Relaxed point defects in GaAl3O6 (Cm)

Each is one defect in a periodic cell, named by the atoms that it adds and removes. Nearby atoms may have rearranged, and its site needn't be the most stable one. Unless it was free, the lattice is the bulk crystal's, which may come from another functional.

One interstitial H atom (Al30Ga10HO60, charge +1), relaxed in HSE06:
101
Lattice="4.584 -7.3302 5.4879 4.584 7.3302 5.4879 -2.7397 0 11.0141" pbc="T T T"
Al 1.453 -1.471 1.753
Al 1.454 1.464 1.753
O 1.313 -0.004 3.09
Al 3.081 -0.004 3.756
Ga -0.019 -0.004 4.389
O 2.823 -4.399 4.898
O 2.861 -1.456 4.894
O 2.861 1.449 4.893
O 2.823 4.392 4.898
O 0.427 -0.004 6.142
Al 3.238 -4.4 6.618
Al 3.247 -1.472 6.621
Al 3.247 1.465 6.62
Al 3.238 4.393 6.618
O 4.196 -5.861 6.895
O 4.196 -2.938 6.899
O 4.199 -0.003 6.894
O 4.197 2.931 6.898
O 4.196 5.854 6.894
Al 6.051 -2.942 7.249
Al 0.088 -1.469 7.244
Al 0.088 1.461 7.244
Al 6.052 2.935 7.25
Al 6.053 -0.004 7.264
O 1.932 -4.408 7.868
O 1.94 -1.469 7.866
O 1.941 1.461 7.865
O 1.932 4.4 7.868
O 5.919 -4.405 8.58
O 5.912 -1.469 8.581
O -0.042 -0.004 8.578
O 5.912 1.462 8.581
O 5.919 4.397 8.58
Al 1.757 -2.943 9.23
Al 1.755 -0.004 9.216
Al 1.756 2.936 9.23
O 3.566 -5.862 9.549
O 3.56 -2.937 9.55
O 3.56 2.929 9.55
O 3.566 5.855 9.549
O 3.55 -0.004 9.584
Ga 4.584 -4.399 9.871
Ga 4.576 -1.471 9.865
Ga -1.358 -0.004 9.892
Ga 4.576 1.464 9.865
Ga 4.583 4.391 9.871
O 1.427 -4.404 10.397
O 1.435 -1.463 10.379
O 7.4 -0.003 10.388
O 1.435 1.456 10.378
O 1.427 4.396 10.397
O 5.001 -4.4 11.633
O 4.961 -1.458 11.64
O 4.96 1.449 11.64
O 5.001 4.391 11.633
O -0.937 -0.004 11.662
Al 1.858 -4.42 12.118
Al 1.786 -1.535 12.083
Al 7.852 -0.003 12.095
Al 1.786 1.528 12.082
Al 1.858 4.412 12.119
O 2.815 -5.873 12.392
O 2.795 -2.94 12.39
O 2.796 2.932 12.391
O 2.815 5.866 12.392
O 2.717 -0.003 12.536
Al 4.664 -2.941 12.734
Al 4.78 -0.004 12.741
Al 4.664 2.933 12.734
O 0.569 -4.403 13.387
O 0.561 -1.466 13.389
O 6.551 -0.004 13.354
O 0.561 1.457 13.389
O 0.569 4.396 13.387
H 2.515 -0.006 13.633
O 4.54 -4.397 14.069
O 4.548 -1.455 14.069
O 4.547 1.446 14.069
O 4.541 4.39 14.069
Al 6.353 -1.477 14.741
Al 6.353 1.469 14.741
Al 0.399 -2.942 14.766
Al 0.399 2.935 14.765
O 2.263 -0.003 14.901
O 2.203 -5.871 15.065
O 2.215 -2.934 15.06
O 2.215 2.928 15.061
O 2.203 5.864 15.065
Ga 3.222 -4.412 15.384
Ga 3.264 -1.507 15.407
Ga 3.265 1.5 15.408
Ga 3.223 4.406 15.384
O 6.022 -0.004 15.882
O 3.659 -4.404 17.148
O 3.66 4.397 17.148
O 3.633 -1.46 17.158
O 3.633 1.453 17.158
Al 6.443 -0.004 17.609
O 5.152 -0.003 18.876
Al 4.98 -1.468 20.253
Al 4.98 1.461 20.253

One interstitial H atom (Al30Ga10HO60, charge -1), relaxed in HSE06:
101
Lattice="4.584 -7.3302 5.4879 4.584 7.3302 5.4879 -2.7397 0 11.0141" pbc="T T T"
Al 1.461 -1.456 1.755
O 1.361 -0.052 3.022
Al 3.127 -2.931 3.754
Ga 0.046 0.158 4.415
H 1.012 1.465 4.686
O 2.816 -4.399 4.91
O 2.822 -1.46 4.899
O 3.014 1.467 4.885
O 2.821 4.393 4.899
O 0.361 -0.052 6.233
Al 3.226 -4.4 6.639
Al 3.23 -1.469 6.62
Al 3.269 1.466 6.623
Al 3.229 4.402 6.62
O 4.19 -5.863 6.898
O 4.18 -2.933 6.893
O 4.19 -0.014 6.917
O 4.19 2.946 6.917
O 4.179 5.866 6.893
Al 6.046 -2.942 7.244
Al 0.073 -1.48 7.282
Al 6.042 -0.008 7.253
Al 0.092 1.466 7.262
Al 6.042 2.94 7.252
O 1.892 -4.379 7.856
O 1.95 -1.48 7.891
O 1.953 1.465 7.867
O 1.95 4.411 7.892
O 5.947 -4.346 8.512
O 5.913 -1.465 8.586
O -0.032 0.006 8.635
O 5.907 1.466 8.585
O 5.913 4.398 8.585
Al 7.711 -1.466 9.243
Al 7.703 1.467 9.246
Al 1.783 -2.954 9.252
Al 1.77 -0.011 9.251
Al 1.77 2.943 9.252
O 3.377 -5.864 9.501
O 3.593 -3.026 9.567
O 3.58 -0.025 9.554
O 3.58 2.956 9.555
O 3.593 5.958 9.567
Ga 4.63 -4.557 9.904
Ga 4.564 -1.532 9.872
Ga -1.379 0.007 9.897
Ga 4.567 1.466 9.874
Ga 4.564 4.463 9.872
O 1.36 -4.382 10.419
O 1.471 -1.481 10.402
O 7.399 0.002 10.398
O 1.484 1.466 10.394
O 1.469 4.414 10.403
O 4.978 -1.473 11.638
O -0.93 0.004 11.643
O 4.981 1.466 11.637
O 4.979 4.405 11.637
O 4.946 -4.346 11.722
Al 1.852 -4.396 12.122
Al 1.863 -1.471 12.125
Al 7.811 0.004 12.127
Al 1.874 1.466 12.113
Al 1.862 4.403 12.125
O 2.795 -5.864 12.408
O 2.792 -2.933 12.427
O 2.812 -0.004 12.393
O 2.811 2.936 12.393
O 2.792 5.865 12.428
Al 4.663 -0.009 12.73
Al 4.663 2.941 12.73
Al 4.657 -2.918 12.771
Al -1.262 1.466 12.765
O 6.477 -0.019 13.343
O 0.555 -4.403 13.39
O 0.58 -1.484 13.384
O 0.586 1.466 13.368
O 0.58 4.416 13.384
O 4.552 -4.403 14.123
O 4.542 -1.482 14.083
O 4.5 1.466 14.076
O 4.541 4.414 14.083
Al 6.367 -1.444 14.74
Al 0.406 -0.011 14.74
Al 0.406 2.944 14.742
Al 6.24 1.466 14.759
O 2.221 -0.031 15.03
O 2.222 2.963 15.031
O 2.185 -5.864 15.059
O 2.194 -2.935 15.076
O 2.195 5.868 15.076
Ga 3.205 -4.404 15.385
Ga 3.233 -1.481 15.393
Ga 3.167 1.466 15.392
Ga 3.234 4.413 15.393
O 5.945 -0.016 15.908
O 3.654 -4.402 17.131
O 3.627 -1.474 17.159
O 3.597 1.466 17.155
O 3.628 4.406 17.159
Al 6.436 -0.002 17.61
O 5.14 0.005 18.879

One interstitial H atom (Al30Ga10HO60, atomic moments summing to 0.6 μB), loosely relaxed in HSE06:
101
Lattice="4.584 -7.3302 5.4879 4.584 7.3302 5.4879 -2.7397 0 11.0141" pbc="T T T"
Al 1.442 -1.465 1.742
O 1.353 -0.025 3.045
Al 3.118 -2.95 3.751
Ga 0.022 0.107 4.409
O 2.804 -4.402 4.906
O 2.811 -1.461 4.882
H 1.675 1.465 4.866
O 2.782 1.467 4.933
O 2.81 4.394 4.882
O 0.401 -0.016 6.208
Al 3.218 -4.401 6.633
Al 3.215 -1.474 6.609
Al 3.214 4.408 6.609
Al 3.263 1.467 6.714
O 4.18 -5.863 6.897
O 4.172 -2.933 6.886
O 4.18 -0.011 6.891
O 4.179 2.944 6.89
O 4.172 5.866 6.886
Al 6.027 -2.933 7.23
Al 6.043 -0.006 7.248
Al 6.042 2.939 7.248
Al 0.078 -1.472 7.271
Al 0.07 1.466 7.284
O 1.898 -4.388 7.864
O 1.937 -1.477 7.884
O 1.935 1.466 7.899
O 1.937 4.409 7.884
O 5.938 -4.373 8.534
O 5.907 -1.468 8.574
O -0.042 0.003 8.624
O 5.899 1.466 8.578
O 5.906 4.4 8.575
Al 1.771 -2.952 9.249
Al 7.702 -1.446 9.24
Al 7.698 1.466 9.243
Al 1.759 -0.009 9.266
Al 1.759 2.941 9.268
O 3.442 -5.865 9.516
O 3.573 -0.015 9.549
O 3.573 2.946 9.549
O 3.584 -3 9.563
O 3.584 5.933 9.563
Ga 4.606 -4.505 9.897
Ga 4.563 -1.512 9.868
Ga -1.386 0.002 9.896
Ga 4.571 1.466 9.881
Ga 4.562 4.443 9.868
O 1.378 -4.391 10.411
O 1.462 -1.481 10.398
O 7.387 0.005 10.394
O 1.465 1.465 10.413
O 1.46 4.413 10.398
O 4.98 -1.474 11.634
O -0.943 0.001 11.649
O 4.977 1.466 11.643
O 4.981 4.406 11.635
O 4.986 -4.382 11.697
Al 1.847 -4.4 12.118
Al 1.873 -1.479 12.111
Al 7.802 0.004 12.121
Al 1.87 1.466 12.128
Al 1.873 4.411 12.112
O 2.796 -5.864 12.405
O 2.802 -2.943 12.415
O 2.804 -0.006 12.414
O 2.803 2.939 12.414
O 2.801 5.876 12.415
Al 4.664 -0.011 12.732
Al 4.663 2.943 12.732
Al 4.662 -2.926 12.759
Al -1.283 1.466 12.752
O 0.554 -4.399 13.389
O 0.577 -1.484 13.365
O 6.482 -0.01 13.352
O 0.579 1.466 13.404
O 0.576 4.417 13.365
O 4.543 -4.4 14.112
O 4.53 -1.473 14.082
O 4.512 1.466 14.075
O 4.529 4.405 14.082
Al 6.356 -1.446 14.737
Al 0.413 -0.078 14.668
Al 0.413 3.01 14.669
Al 6.272 1.466 14.752
O 2.181 -5.864 15.06
O 2.186 -2.93 15.067
O 2.181 0.006 15.082
O 2.18 2.926 15.082
O 2.186 5.862 15.068
Ga 3.198 -4.4 15.383
Ga 3.211 -1.468 15.384
Ga 3.213 1.466 15.392
Ga 3.211 4.4 15.384
O 5.962 -0.007 15.9
O 3.641 -4.4 17.136
O 3.618 -1.468 17.149
O 3.618 4.4 17.15
O 3.609 1.467 17.157
Al 6.431 0.002 17.607
O 5.138 0.002 18.877
